Relaxed point defects in CeHf3O8 (P1)

Each is one defect in a periodic cell, named by the atoms that it adds and removes. Nearby atoms may have rearranged, and its site needn't be the most stable one. Unless it was free, the lattice is the bulk crystal's, which may come from another functional.

One Ce vacancy (Ce7Hf24O64, charge -4), loosely relaxed in r2SCAN:
95
Lattice="0.0699 0.2629 -10.6179 0.3277 -10.2151 -5.3058 -10.2731 0.1234 -5.3063" pbc="T T T"
Hf -9.85 -7.259 -18.883
Hf -7.463 -9.728 -18.596
O -8.859 -8.491 -17.459
O -8.742 -5.996 -17.319
O -6.539 -8.985 -16.796
Hf -7.529 -7.294 -16.186
Ce -4.774 -9.943 -15.943
O -5.854 -6.716 -15.184
O -8.433 -8.562 -14.794
O -3.3 -8.56 -14.769
O -8.57 -3.424 -14.77
O -8.521 -6.057 -14.562
O -8.525 -0.924 -14.568
O -3.416 -6.038 -14.542
O -5.78 -9.15 -14.001
O -5.906 -3.975 -13.997
O -0.655 -9.023 -13.878
Hf -9.992 -2.114 -13.619
Hf -9.861 -7.378 -13.475
Hf -4.748 -7.351 -13.512
Hf -4.855 -2.165 -13.526
Hf -2.247 -9.896 -13.242
Hf -2.43 -4.753 -13.214
Hf -7.6 -4.726 -13.202
Hf -7.499 -9.914 -13.146
O -1.163 -6.457 -12.458
O -6.308 -6.425 -12.496
O -6.431 -1.311 -12.465
O -8.717 -8.539 -12.262
O -3.693 -8.636 -12.22
O -3.855 -3.483 -12.223
O -8.98 -3.416 -12.208
O -8.798 -6.081 -11.983
O -3.641 -6.147 -11.986
O -8.927 -0.91 -12.045
O -3.793 -0.95 -12
O -1.489 -9.202 -11.366
O -6.516 -9.139 -11.42
O -6.721 -3.95 -11.434
O -1.615 -4.035 -11.417
Hf -7.583 -7.468 -10.853
Hf -2.38 -7.431 -10.87
Hf -7.689 -2.199 -10.905
Hf -2.46 -2.226 -10.883
Ce 0.354 -10.064 -10.652
Ce -10.091 -4.858 -10.606
Ce -4.944 -4.9 -10.633
Ce 0.191 -4.896 -10.623
O -5.849 -6.856 -9.878
O -0.697 -6.882 -9.871
O -0.825 -1.862 -9.905
O -6.006 -1.683 -9.857
O -3.294 -8.68 -9.416
O -8.589 -3.475 -9.422
O -3.442 -3.534 -9.432
O -8.32 -8.577 -9.294
O -3.385 -6.175 -9.274
O -8.555 -6.102 -9.304
O -8.669 -0.962 -9.344
O -3.526 -1.002 -9.283
O -5.749 -9.321 -8.687
O -0.58 -9.315 -8.693
O -5.93 -4.11 -8.678
O -0.738 -4.187 -8.646
Hf -4.747 -7.497 -8.213
Hf -10.032 -2.25 -8.173
Hf -4.886 -2.294 -8.21
Hf -7.636 -4.852 -7.885
Hf -2.457 -4.879 -7.891
Hf -2.227 -10.066 -7.802
O -6.335 -6.568 -7.19
O -1.186 -6.586 -7.197
O -6.448 -1.403 -7.162
O -1.327 -1.408 -7.214
O -3.791 -8.789 -6.88
O -9.056 -3.611 -6.875
O -3.879 -3.606 -6.889
O -8.953 -1.113 -6.791
O -3.65 -6.286 -6.693
O -3.798 -1.109 -6.704
O -1.442 -9.245 -6.186
O -6.751 -4.062 -6.136
O -1.609 -4.087 -6.131
Hf -2.346 -7.64 -5.594
Hf -2.552 -2.358 -5.561
Hf -7.786 -2.295 -5.568
Ce -4.99 -5.042 -5.323
Ce -5.09 0.122 -5.312
O -6.014 -1.822 -4.576
O -0.849 -1.828 -4.597
O -0.782 -6.874 -4.536
O -3.478 -3.661 -4.152
O -3.557 -1.14 -3.98
O -0.803 -4.237 -3.352
O -1.488 -1.696 -1.983

One Ce vacancy (Ce7Hf24O64, charge -3, atomic moments summing to 0.8 μB), loosely relaxed in r2SCAN:
95
Lattice="0.0699 0.2629 -10.6179 0.3277 -10.2151 -5.3058 -10.2731 0.1234 -5.3063" pbc="T T T"
Hf -9.855 -7.275 -18.896
Hf -7.457 -9.707 -18.597
O -8.861 -8.493 -17.466
O -8.749 -5.995 -17.32
O -6.534 -8.971 -16.806
Hf -7.539 -7.296 -16.184
Ce -4.779 -9.929 -15.95
Ce -4.933 -4.781 -15.931
O -5.873 -6.707 -15.172
O -8.441 -8.555 -14.797
O -3.295 -8.563 -14.781
O -8.55 -3.428 -14.741
O -8.536 -6.046 -14.559
O -8.56 -0.915 -14.567
O -3.435 -6.042 -14.544
O -5.775 -9.155 -14.011
O -5.894 -3.979 -13.981
O -0.646 -9.046 -13.916
Hf -9.867 -7.372 -13.479
Hf -4.755 -7.356 -13.51
Hf -4.863 -2.159 -13.537
Hf -9.907 -2.104 -13.525
Hf -2.241 -9.887 -13.248
Hf -2.429 -4.78 -13.223
Hf -7.591 -4.737 -13.197
Hf -7.493 -9.912 -13.144
O -1.171 -6.482 -12.484
O -6.313 -6.427 -12.488
O -6.425 -1.323 -12.451
O -8.716 -8.537 -12.269
O -3.692 -8.639 -12.226
O -3.853 -3.471 -12.214
O -8.979 -3.416 -12.194
O -3.655 -6.152 -11.987
O -8.802 -6.079 -11.978
O -8.894 -0.905 -12.021
O -3.799 -0.95 -12.014
O -1.478 -9.186 -11.381
O -6.507 -9.128 -11.429
O -1.66 -4.107 -11.402
O -6.728 -3.961 -11.421
Hf -7.593 -7.469 -10.855
Hf -2.375 -7.421 -10.874
Hf -2.546 -2.279 -10.936
Hf -7.663 -2.199 -10.881
Ce 0.354 -10.049 -10.647
Ce -10.091 -4.859 -10.594
Ce -4.964 -4.927 -10.627
Ce 0.204 -4.89 -10.65
O -0.74 -2.129 -9.96
O -5.862 -6.858 -9.87
O -0.709 -6.834 -9.873
O -5.982 -1.677 -9.849
O -3.29 -8.679 -9.418
O -8.592 -3.472 -9.403
O -3.456 -3.542 -9.427
O -8.315 -8.582 -9.298
O -3.404 -6.174 -9.267
O -8.565 -6.103 -9.299
O -8.661 -0.963 -9.34
O -3.471 -1.021 -9.315
O -5.743 -9.323 -8.695
O -0.594 -9.301 -8.711
O -5.928 -4.107 -8.675
O -0.788 -4.038 -8.662
Hf -4.758 -7.503 -8.213
Hf -10.02 -2.252 -8.174
Hf -4.88 -2.295 -8.205
Hf -7.626 -4.859 -7.881
Hf -2.51 -4.876 -7.877
Hf -2.244 -10.043 -7.812
O -6.339 -6.56 -7.187
O -1.174 -6.509 -7.225
O -6.439 -1.399 -7.153
O -1.288 -1.391 -7.236
O -3.786 -8.79 -6.884
O -9.058 -3.613 -6.861
O -3.891 -3.611 -6.88
O -8.947 -1.116 -6.789
O -3.654 -6.282 -6.69
O -3.778 -1.113 -6.72
O -1.414 -9.195 -6.227
O -6.755 -4.061 -6.129
O -1.599 -4.072 -6.145
Hf -2.355 -7.631 -5.591
Hf -2.551 -2.361 -5.554
Hf -7.78 -2.297 -5.566
Ce -5.086 0.122 -5.324
O -6.028 -1.811 -4.566
O -0.861 -1.815 -4.575
O -0.795 -6.86 -4.541
O -3.476 -3.662 -4.152
O -3.553 -1.141 -3.983
O -0.807 -4.235 -3.336
O -1.472 -1.711 -1.911

One Hf vacancy (Ce8Hf23O64, charge -4), relaxed in r2SCAN:
95
Lattice="0.0699 0.2629 -10.6179 0.3277 -10.2151 -5.3058 -10.2731 0.1234 -5.3063" pbc="T T T"
Hf -9.734 -7.196 -18.787
Hf -7.479 -9.813 -18.449
O -8.89 -8.602 -17.57
O -8.812 -5.879 -17.497
O -6.802 -9.773 -16.511
Ce -9.987 -4.861 -15.973
Ce -4.997 -4.921 -16.004
Ce 0.387 -9.887 -15.892
Ce -9.762 -9.792 -15.868
Ce -4.836 -9.839 -15.897
O -5.517 -6.83 -15.281
O -8.559 -3.346 -14.786
O -3.229 -8.557 -14.694
O -3.205 -6.031 -14.576
O -8.686 -0.842 -14.592
O -8.496 -8.626 -14.508
O -8.679 -5.921 -14.433
O -0.613 -9.166 -13.995
O -5.878 -4.055 -14.033
O -5.716 -9.16 -13.889
Hf -4.879 -2.222 -13.574
Hf -9.837 -7.326 -13.486
Hf -4.699 -7.329 -13.532
Hf -10.06 -2.194 -13.545
Hf -7.48 -9.868 -13.197
Hf -2.278 -9.926 -13.182
Hf -7.604 -4.719 -13.216
Hf -2.421 -4.708 -13.204
O -6.576 -1.588 -12.657
O -6.318 -6.488 -12.531
O -1.155 -6.488 -12.458
O -3.679 -8.631 -12.155
O -9.008 -3.489 -12.228
O -3.844 -3.462 -12.212
O -8.877 -8.596 -12.067
O -8.745 -6.124 -11.957
O -3.624 -6.108 -12.012
O -9.074 -1.036 -12.04
O -3.862 -0.95 -12.012
O -6.612 -9.207 -11.373
O -1.4 -9.167 -11.41
O -6.734 -4.006 -11.408
O -1.536 -3.945 -11.446
Hf -2.365 -7.422 -10.886
Hf -7.655 -2.166 -10.927
Hf -2.553 -2.221 -10.898
Hf -7.52 -7.406 -10.848
Ce -4.8 -10.032 -10.581
Ce -10.061 -4.899 -10.64
Ce -4.943 -4.886 -10.621
O -5.742 -6.962 -9.962
O -5.95 -1.69 -9.931
O -0.871 -1.646 -9.908
O -0.716 -6.891 -9.844
O -8.624 -3.497 -9.476
O -3.441 -3.505 -9.472
O -8.438 -8.666 -9.403
O -3.306 -8.698 -9.414
O -8.421 -6.157 -9.345
O -3.354 -6.15 -9.278
O -8.674 -1.017 -9.265
O -3.553 -0.977 -9.272
O -5.932 -4.026 -8.764
O -0.782 -4.107 -8.72
O -0.682 -9.264 -8.621
O -5.81 -9.267 -8.469
Hf -4.728 -7.434 -8.183
Hf -10.072 -2.281 -8.246
Hf -4.913 -2.283 -8.226
Hf -2.353 -10.038 -7.877
Hf -7.606 -4.834 -7.897
Hf -2.448 -4.841 -7.892
O -6.135 -6.293 -7.374
O -1.45 -1.49 -7.275
O -6.532 -1.438 -7.234
O -1.141 -6.54 -7.12
O -3.869 -3.596 -6.926
O -9.028 -3.522 -6.904
O -3.726 -8.729 -6.842
O -3.567 -6.259 -6.694
O -3.863 -1.071 -6.666
O -9.018 -1.038 -6.714
O -6.744 -4.015 -6.169
O -1.482 -9.288 -6.094
O -1.561 -4.055 -6.144
Hf -2.566 -2.357 -5.572
Hf -7.744 -2.332 -5.604
Hf -2.386 -7.531 -5.506
O -6.042 -1.764 -4.606
O -0.892 -1.75 -4.592
O -0.65 -7.006 -4.549
O -3.479 -3.649 -4.154
O -3.591 -1.117 -3.97
O -0.801 -4.228 -3.39
O -1.437 -1.566 -1.911

One Hf vacancy (Ce8Hf23O64, charge -3, atomic moments summing to 0.9 μB), loosely relaxed in r2SCAN:
95
Lattice="0.0699 0.2629 -10.6179 0.3277 -10.2151 -5.3058 -10.2731 0.1234 -5.3063" pbc="T T T"
Hf -9.737 -7.197 -18.786
Hf -7.519 -9.793 -18.522
O -8.858 -8.596 -17.563
O -8.814 -5.884 -17.496
Ce -9.971 -4.873 -15.965
Ce -5.012 -4.932 -16.002
Ce -9.779 -9.801 -15.878
Ce -4.724 -9.871 -15.848
O -5.556 -6.802 -15.247
O -8.556 -3.344 -14.774
O -3.22 -8.557 -14.686
O -3.221 -6.036 -14.572
O -8.699 -0.844 -14.613
O -8.48 -8.644 -14.538
O -8.672 -5.927 -14.432
O -0.605 -9.172 -13.99
O -5.892 -3.988 -14.027
O -5.715 -9.167 -13.94
Hf -4.797 -2.235 -13.599
Hf -9.832 -7.33 -13.498
Hf -4.704 -7.319 -13.525
Hf -10.066 -2.207 -13.546
Hf -7.484 -9.865 -13.203
Hf -2.267 -9.925 -13.167
Hf -7.599 -4.719 -13.217
Hf -2.397 -4.743 -13.191
O -6.578 -1.408 -12.631
O -1.163 -6.49 -12.461
O -6.307 -6.447 -12.518
O -3.688 -8.638 -12.156
O -8.997 -3.485 -12.218
O -3.821 -3.476 -12.216
O -8.875 -8.6 -12.084
O -9.097 -1.043 -12.06
O -8.742 -6.121 -11.955
O -3.626 -6.115 -12.003
O -3.859 -0.969 -12.014
O -6.59 -9.172 -11.409
O -1.403 -9.165 -11.407
O -1.521 -3.955 -11.44
O -6.701 -3.915 -11.449
O -7.132 0.27 -11.253
Hf -7.524 -7.399 -10.851
Hf -2.376 -7.422 -10.874
Hf -2.533 -2.251 -10.893
Hf -7.694 -2.153 -10.88
Ce -4.808 -10.036 -10.59
Ce -10.062 -4.901 -10.64
Ce -4.96 -4.884 -10.624
O -5.761 -6.931 -9.952
O -5.941 -1.686 -9.922
O -0.872 -1.652 -9.903
O -0.721 -6.892 -9.845
O -8.623 -3.497 -9.475
O -3.44 -3.511 -9.468
O -8.457 -8.67 -9.429
O -3.314 -8.705 -9.408
O -8.431 -6.161 -9.34
O -3.362 -6.157 -9.279
O -8.678 -1.024 -9.262
O -3.545 -0.981 -9.267
O -5.94 -4.028 -8.768
O -0.781 -4.117 -8.712
O -0.678 -9.268 -8.626
O -5.843 -9.238 -8.499
Hf -4.744 -7.433 -8.183
Hf -10.076 -2.287 -8.235
Hf -4.916 -2.3 -8.213
Hf -2.349 -10.027 -7.885
Hf -2.454 -4.851 -7.898
Hf -7.606 -4.843 -7.889
O -6.139 -6.291 -7.357
O -1.455 -1.493 -7.267
O -6.518 -1.428 -7.207
O -1.139 -6.561 -7.122
O -3.872 -3.606 -6.922
O -9.024 -3.523 -6.897
O -3.753 -8.747 -6.833
O -3.572 -6.268 -6.694
O -3.862 -1.077 -6.664
O -9.012 -1.035 -6.717
O -6.736 -4.005 -6.171
O -1.502 -9.284 -6.099
O -1.567 -4.069 -6.143
Hf -2.555 -2.363 -5.588
Hf -7.743 -2.336 -5.603
Hf -2.377 -7.515 -5.514
Ce 0.295 -10.155 -5.297
O -0.887 -1.758 -4.592
O -0.66 -6.997 -4.539
O -6.066 -1.748 -4.545
O -3.486 -3.641 -4.15
O -3.577 -1.12 -3.975
O -0.8 -4.228 -3.385
O -1.434 -1.56 -1.904

One interstitial Ce atom (Ce9Hf24O64, charge +4), loosely relaxed in r2SCAN:
97
Lattice="0.0699 0.2629 -10.6179 0.3277 -10.2151 -5.3058 -10.2731 0.1234 -5.3063" pbc="T T T"
O -8.949 -8.355 -17.446
O -8.402 -5.941 -17.276
O -6.602 -9.031 -16.929
Ce -10.045 -4.81 -15.973
Ce -4.784 -9.943 -15.941
Hf -7.574 -7.379 -15.856
O -5.803 -6.728 -15.239
O -3.297 -8.576 -14.779
O -8.465 -8.703 -14.744
O -8.537 -3.418 -14.725
O -3.358 -6.045 -14.599
O -8.756 -0.884 -14.597
O -8.537 -6.104 -14.534
O -0.815 -9.353 -14.26
O -5.809 -9.074 -14.062
O -5.893 -3.96 -14.049
Hf -4.673 -7.35 -13.561
Hf -9.991 -7.392 -13.497
Hf -4.733 -2.283 -13.534
Hf -10.082 -2.208 -13.51
Hf -0.151 -7.745 -13.36
Hf -7.409 -10.018 -13.25
Hf -7.311 -0.303 -13.277
Hf -2.416 -10.005 -13.234
Hf -7.624 -4.681 -13.228
Hf -2.426 -4.729 -13.209
O -6.311 -6.443 -12.57
O -1.184 -6.302 -12.413
O -8.789 -8.659 -12.308
O -3.717 -8.681 -12.204
O -9.018 -3.481 -12.159
O -3.837 -3.521 -12.166
O -6.268 -1.553 -12.241
O -8.848 -6.123 -12.079
O -3.662 -6.157 -12.031
O -8.806 -1.018 -12.007
O -3.742 -0.98 -12.009
O -1.24 -8.843 -11.846
O -6.587 -9.164 -11.478
O -1.501 -3.894 -11.495
O -6.744 -4.039 -11.414
Hf -7.497 -7.358 -11.207
Hf -2.386 -7.376 -10.918
Hf -2.546 -2.281 -10.835
Ce -4.829 -10.069 -10.667
Hf -7.708 -2.329 -10.744
Ce -10.084 -4.964 -10.602
Ce -4.968 -4.936 -10.62
O -5.737 -7.072 -9.924
O -0.693 -6.856 -9.894
O -0.908 -1.694 -9.837
O -6.192 -1.478 -9.659
O -8.772 -8.512 -9.587
O -3.211 -8.723 -9.511
O -8.124 -6.041 -9.441
O -8.659 -3.524 -9.363
O -3.463 -3.53 -9.428
O -3.26 -6.133 -9.34
O -8.801 -1.048 -9.28
O -3.644 -1.03 -9.295
O -0.667 -9.306 -8.843
O -5.957 -3.987 -8.78
O -0.749 -4.11 -8.741
O -5.753 -9.303 -8.646
Hf -4.357 -7.476 -8.284
Ce -7.382 -7.754 -8.205
Hf -10.121 -2.309 -8.198
Hf -4.926 -2.315 -8.181
Hf -2.278 -10.115 -7.921
Hf -2.413 -4.814 -7.887
Hf -7.63 -4.66 -7.897
O -6.003 -6.407 -7.344
O -1.165 -6.521 -7.146
O -1.304 -1.323 -7.117
O -6.423 -1.379 -7.006
O -3.653 -8.811 -6.913
O -3.856 -3.613 -6.879
O -9.058 -3.575 -6.822
O -3.554 -6.268 -6.72
O -8.934 -1.125 -6.724
O -3.802 -1.109 -6.683
O -1.294 -9.104 -6.332
O -1.5 -4.011 -6.184
O -6.635 -3.937 -6.196
Hf -2.379 -7.553 -5.57
Hf -2.56 -2.389 -5.559
Hf -7.748 -2.368 -5.536
Ce -4.962 -5.068 -5.367
Ce 0.02 0.084 -5.378
O -0.979 -1.731 -4.499
O -0.783 -6.954 -4.442
O -6.295 -1.587 -4.207
O -3.468 -3.669 -4.13
O -3.638 -1.155 -4.007
O -0.835 -4.209 -3.419
O -1.339 -1.457 -1.821
Ce -0.033 -0.056 -0.138

One interstitial Hf atom (Ce8Hf25O64, charge +4), loosely relaxed in r2SCAN:
97
Lattice="0.0699 0.2629 -10.6179 0.3277 -10.2151 -5.3058 -10.2731 0.1234 -5.3063" pbc="T T T"
O -8.455 -8.476 -18.16
O -8.747 -6.027 -17.214
O -6.575 -9.13 -16.671
Hf -7.451 -7.269 -16.199
Ce -4.756 -9.923 -15.863
Ce -4.876 -4.761 -15.866
O -8.954 -8.276 -15.412
O -5.694 -6.761 -15.314
O -3.196 -8.552 -14.76
O -6.237 -1.208 -14.7
O -8.422 -6.023 -14.582
O -3.312 -5.972 -14.572
O -8.583 -3.335 -14.618
O -8.755 -0.797 -14.538
O -0.605 -9.167 -14.164
O -5.748 -9.04 -13.962
O -5.927 -3.828 -14.004
Hf -9.902 -7.377 -13.669
Hf -4.547 -7.328 -13.589
Hf -10.059 -2.152 -13.457
Hf -4.778 -2.198 -13.429
Hf 0.036 -7.42 -13.29
Hf -2.243 -9.923 -13.229
Hf -7.623 -4.652 -13.217
Hf -2.412 -4.649 -13.157
Hf -7.405 -0.085 -13.131
O -8.48 -8.765 -12.962
O -6.162 -6.304 -12.738
O -1.193 -6.182 -12.324
O -3.595 -8.666 -12.189
O -8.769 -6.197 -12.11
O -9.035 -3.49 -12.089
O -3.855 -3.488 -12.11
O -6.274 -1.42 -12.115
O -3.637 -6.133 -11.99
O -8.836 -1.036 -11.965
O -3.705 -0.954 -11.936
O -1.084 -8.68 -11.794
Hf -7.343 -7.621 -11.784
O -6.466 -9.421 -11.513
O -1.465 -3.761 -11.496
O -6.742 -3.987 -11.374
Hf -2.396 -7.343 -10.866
Hf -2.531 -2.229 -10.77
Hf -7.723 -2.301 -10.722
Ce -10.058 -5.006 -10.601
Ce -4.992 -4.928 -10.612
Ce 0.215 -4.872 -10.595
O -8.56 -8.35 -10.269
O -6.001 -6.981 -10.119
O -0.865 -6.62 -9.738
O -0.937 -1.556 -9.741
O -3.309 -8.661 -9.462
O -3.478 -3.506 -9.411
O -6.282 -1.414 -9.43
O -3.451 -6.134 -9.263
O -8.61 -3.512 -9.308
O -8.83 -0.996 -9.271
O -3.615 -0.985 -9.222
O -8.679 -6.101 -8.987
O -0.736 -9.211 -8.852
Hf -7.406 -7.651 -8.821
O -5.97 -4.068 -8.661
O -0.807 -4 -8.687
O -5.903 -9.109 -8.616
Hf -4.492 -7.503 -8.157
Hf -4.811 -2.392 -8.142
Hf -10.116 -2.301 -8.149
Hf -7.412 -0.213 -7.968
Hf -2.229 -10.087 -7.856
Hf -2.381 -4.889 -7.848
Hf -7.705 -4.695 -7.789
O -6.339 -6.638 -7.363
O -1.149 -6.498 -7.09
O -1.262 -1.251 -7.05
O -3.65 -8.812 -6.88
O -6.304 -1.645 -6.853
O -9.069 -3.553 -6.76
O -3.835 -3.647 -6.825
O -3.642 -6.289 -6.677
O -8.829 -1.144 -6.662
O -3.72 -1.1 -6.65
O -1.255 -9.079 -6.278
O -1.507 -4.026 -6.131
O -6.784 -4.149 -5.996
Hf -2.346 -7.518 -5.569
Hf -2.538 -2.404 -5.506
Hf -7.708 -2.373 -5.397
Ce -10.249 0.106 -5.4
Ce -0.022 0.068 -5.372
Ce -5.049 0.108 -5.288
O -0.839 -6.9 -4.365
O -1.024 -1.692 -4.413
O -3.493 -3.6 -4.065
O -3.641 -1.107 -3.92
O -0.833 -4.161 -3.416
O -1.274 -1.382 -1.763

O in place of one Ce atom (Ce7Hf24O65, charge +2, atomic moments summing to 1.7 μB), loosely relaxed in r2SCAN:
96
Lattice="0.0699 0.2629 -10.6179 0.3277 -10.2151 -5.3058 -10.2731 0.1234 -5.3063" pbc="T T T"
Hf -9.831 -7.154 -18.771
Hf -7.357 -9.819 -18.493
O -8.791 -8.508 -17.561
O -8.766 -5.986 -17.319
O -6.483 -8.971 -16.742
Hf -7.498 -7.27 -16.194
Ce -4.749 -9.953 -15.959
O -0.313 -9.68 -15.557
O -5.836 -6.713 -15.156
O -8.445 -8.563 -14.818
O -3.211 -8.59 -14.735
O -8.549 -3.386 -14.678
O -3.358 -6.061 -14.62
O -8.509 -6.026 -14.589
O -8.619 -0.846 -14.545
O -0.529 -9.281 -14.213
O -5.733 -9.154 -14.008
O -5.894 -3.978 -13.988
Hf -4.738 -7.362 -13.515
Hf -9.87 -7.321 -13.513
Hf -4.894 -2.186 -13.528
Hf -9.947 -2.107 -13.48
Hf -2.391 -9.97 -13.184
Hf -7.497 -9.833 -13.236
Hf -7.607 -4.701 -13.206
Hf -2.446 -4.737 -13.236
O -6.298 -6.446 -12.465
O -1.144 -6.418 -12.525
O -6.454 -1.3 -12.451
O -8.744 -8.524 -12.281
O -3.708 -8.672 -12.189
O -3.86 -3.469 -12.204
O -9.01 -3.426 -12.161
O -3.629 -6.16 -12.041
O -8.79 -6.062 -12.012
O -3.788 -0.96 -12.045
O -8.908 -0.925 -11.968
O -1.272 -8.988 -11.72
O -6.538 -9.126 -11.472
O -1.653 -4.086 -11.44
O -6.714 -3.96 -11.433
Hf -7.522 -7.407 -10.966
Hf -2.364 -7.404 -10.913
Hf -2.562 -2.306 -10.937
Hf -7.685 -2.242 -10.838
Ce 0.355 -10.054 -10.64
Ce -4.824 -10.038 -10.601
Ce -4.964 -4.959 -10.648
Ce 0.194 -4.845 -10.628
O -5.818 -6.913 -9.861
O -0.724 -6.809 -9.87
O -0.743 -2.162 -9.94
O -6.01 -1.644 -9.84
O -3.241 -8.729 -9.51
O -8.283 -8.652 -9.381
O -8.604 -3.546 -9.406
O -3.493 -3.548 -9.432
O -8.511 -6.256 -9.257
O -3.39 -6.194 -9.272
O -8.721 -0.995 -9.304
O -3.485 -1.038 -9.348
O -5.945 -4.12 -8.69
O -0.811 -4.02 -8.665
O -5.664 -9.329 -8.591
O -0.629 -9.267 -8.628
Hf -4.908 -2.356 -8.262
Hf -4.719 -7.498 -8.204
Hf -10.063 -2.3 -8.213
Hf -2.521 -4.871 -7.894
Hf -7.628 -4.847 -7.863
O -6.322 -6.57 -7.171
O -6.611 -1.459 -7.153
O -1.345 -1.348 -7.207
O -1.179 -6.59 -7.126
O -3.409 -8.785 -6.88
O -3.89 -3.61 -6.892
O -9.08 -3.581 -6.846
O -8.886 -1.081 -6.786
O -3.869 -1.101 -6.754
O -3.68 -6.264 -6.691
O -6.793 -4.079 -6.11
O -1.594 -4.085 -6.149
O -1.196 -9.343 -5.806
Hf -2.585 -2.399 -5.579
Hf -2.439 -7.46 -5.498
Hf -7.788 -2.322 -5.482
Ce -5.03 -5.025 -5.325
Ce 0.171 -5.029 -5.316
O -0.942 -1.743 -4.554
O -0.737 -6.986 -4.516
O -6.054 -1.792 -4.548
O -3.494 -3.656 -4.151
O -3.579 -1.145 -4.014
O -0.818 -4.229 -3.391
Hf -2.613 0.043 -2.684
O -1.427 -1.647 -1.883

O in place of one Ce atom (Ce7Hf24O65, charge -2), loosely relaxed in r2SCAN:
96
Lattice="0.0699 0.2629 -10.6179 0.3277 -10.2151 -5.3058 -10.2731 0.1234 -5.3063" pbc="T T T"
Hf -9.755 -7.163 -18.878
Hf -7.447 -9.718 -18.585
O -8.88 -8.492 -17.497
O -8.745 -5.983 -17.335
O -6.52 -8.957 -16.792
Hf -7.525 -7.279 -16.191
Ce -9.908 -9.921 -15.951
Ce -4.777 -9.941 -15.957
O -0.249 -9.388 -15.615
O -5.849 -6.703 -15.179
O -8.464 -8.554 -14.819
O -3.302 -8.558 -14.727
O -8.561 -3.409 -14.746
O -8.505 -6.04 -14.577
O -3.38 -6.043 -14.609
O -8.543 -0.902 -14.556
O -0.594 -9.157 -14.167
O -5.785 -9.147 -14.01
O -5.906 -3.979 -13.989
Hf -9.988 -2.116 -13.606
Hf -4.766 -7.358 -13.521
Hf -9.87 -7.341 -13.493
Hf -4.883 -2.175 -13.513
Hf -7.509 -9.906 -13.153
Hf -2.353 -9.944 -13.229
Hf -2.424 -4.75 -13.226
Hf -7.613 -4.711 -13.197
O -1.155 -6.466 -12.536
O -6.314 -6.428 -12.475
O -6.445 -1.305 -12.454
O -8.723 -8.514 -12.284
O -3.716 -8.667 -12.212
O -3.857 -3.487 -12.218
O -8.986 -3.393 -12.192
O -3.642 -6.161 -12.033
O -8.817 -6.06 -11.993
O -3.815 -0.964 -11.997
O -8.93 -0.886 -12.027
O -1.353 -9.08 -11.623
O -6.535 -9.133 -11.42
O -1.64 -4.085 -11.421
O -6.72 -3.945 -11.43
Hf -7.58 -7.456 -10.873
Hf -2.364 -7.418 -10.923
Hf -2.469 -2.268 -10.878
Hf -7.689 -2.188 -10.899
Ce -4.796 -10.079 -10.61
Ce -4.951 -4.92 -10.646
Ce 0.19 -4.865 -10.601
Ce -10.082 -4.831 -10.612
O -5.837 -6.869 -9.867
O -0.694 -6.889 -9.899
O -0.808 -1.994 -9.921
O -6.013 -1.649 -9.852
O -3.275 -8.703 -9.506
O -8.591 -3.46 -9.408
O -3.441 -3.549 -9.427
O -8.272 -8.547 -9.275
O -3.379 -6.188 -9.286
O -8.564 -6.08 -9.295
O -8.684 -0.953 -9.344
O -3.542 -1.019 -9.297
O -5.931 -4.098 -8.688
O -5.69 -9.325 -8.633
O -0.621 -9.307 -8.607
O -0.718 -4.251 -8.604
Hf -4.722 -7.502 -8.226
Hf -4.924 -2.307 -8.211
Hf -10.025 -2.243 -8.172
Hf -2.481 -4.875 -7.912
Hf -7.63 -4.82 -7.88
O -1.229 -6.67 -7.161
O -6.329 -6.556 -7.192
O -6.456 -1.391 -7.154
O -1.339 -1.394 -7.229
O -3.536 -8.775 -6.891
O -9.069 -3.594 -6.86
O -3.887 -3.586 -6.89
O -8.966 -1.092 -6.793
O -3.691 -6.256 -6.703
O -3.788 -1.082 -6.71
O -1.627 -4.113 -6.123
O -6.765 -4.034 -6.139
O -1.478 -9.376 -5.826
Hf -2.553 -2.381 -5.571
Hf -7.806 -2.27 -5.562
Hf -2.43 -7.482 -5.527
Ce -5.023 -5.005 -5.336
O -6.017 -1.814 -4.567
O -0.872 -1.79 -4.593
O -0.753 -6.911 -4.546
O -3.493 -3.649 -4.153
O -3.54 -1.132 -3.966
O -0.807 -4.222 -3.366
Hf -2.58 0.043 -2.564
O -1.495 -1.684 -1.969
